Relaxed structures: R-3m RbLaO2(0001) on R-3m RbNdO2(0001)

2 cells of RbLaO2(0001) on 2 of RbNdO2(0001), with [11-20] along [11-20]; the film is strained by −2.4% and −2.4% in the plane and +1.8% along its normal. The learned potential PET-MAD placed the film on the substrate, for up to three pairs of terminations. DFT then relaxed up to 6 Å on each side of the interface, with the rest of the substrate held and the rest of the film rigid, and the same atoms of each slab alone.

The interface (6 La, 6 Nd, 24 O and 12 Rb atoms), relaxed in r2SCAN+rVV10:
48
Lattice="-1.8169 3.147 0 -5.4508 -3.147 0 0 0 53.76" pbc="T T F"
Rb -3.839 -0.118 7.38
O -1.933 -1.114 9.173
O -5.401 -1.018 9.367
Nd -1.825 1.049 10.32
Nd -3.653 -2.105 10.581
O -0.07 -0.039 11.665
O -3.596 0.025 11.758
Rb -5.451 -1.049 13.73
Rb -1.817 -1.049 13.73
O -3.634 -2.098 15.796
O -1.817 1.049 15.796
Nd -3.634 0 16.989
Nd 0 0 16.989
O -5.451 -1.049 18.183
O -1.817 -1.049 18.183
Rb -3.634 -2.098 20.249
Rb -1.817 1.049 20.249
O -5.449 -3.138 22.324
O -3.633 0.009 22.324
Nd -5.45 -1.039 23.522
Nd -1.816 -1.039 23.521
O -3.632 -2.087 24.723
O -1.816 1.06 24.722
Rb -5.454 -3.124 26.781
Rb -3.632 0.021 26.782
O -3.637 -2.065 28.855
O -1.82 1.082 28.855
La -5.454 -1.015 30.088
La -1.82 -1.015 30.088
O -5.454 -3.112 31.325
O -3.637 0.034 31.325
Rb -3.637 -2.06 33.388
Rb -1.82 1.087 33.388
O -5.454 -1.009 35.457
O -1.82 -1.009 35.457
La -5.453 -3.107 36.69
La -3.636 0.04 36.69
O -3.636 -2.059 37.923
O -1.82 1.088 37.923
Rb -5.454 -1.011 39.992
Rb -1.82 -1.011 39.992
O -5.409 -3.083 41.969
O -3.697 0.004 42.06
La -1.827 1.082 43.146
La -3.632 -2.055 43.404
O -1.76 -0.98 44.363
O -5.559 -1.073 44.551
Rb -0.19 -0.073 46.345

The strained slab of R-3m RbLaO2(0001) alone (6 La, 12 O and 6 Rb atoms), relaxed in r2SCAN+rVV10:
24
Lattice="-1.8169 3.147 0 -5.4508 -3.147 0 0 0 33.6" pbc="T T F"
Rb -5.257 -2.98 7.198
O -1.69 1.178 8.879
O -3.706 -2.083 9.095
La -1.824 -0.997 10.06
La -5.444 -0.989 10.347
O -3.563 0.097 11.378
O -0.059 0.022 11.483
Rb -3.637 -2.043 13.499
Rb -1.821 1.104 13.499
O -5.454 -0.992 15.569
O -1.821 -0.992 15.569
La -5.454 -3.091 16.802
La -3.637 0.056 16.802
O -3.637 -2.043 18.034
O -1.82 1.104 18.034
Rb -5.454 -0.994 20.103
Rb -1.821 -0.994 20.103
O -5.409 -3.066 22.08
O -3.697 0.02 22.172
La -1.828 1.099 23.257
La -3.632 -2.038 23.515
O -1.76 -0.963 24.475
O -5.56 -1.056 24.663
Rb -0.19 -0.056 26.456
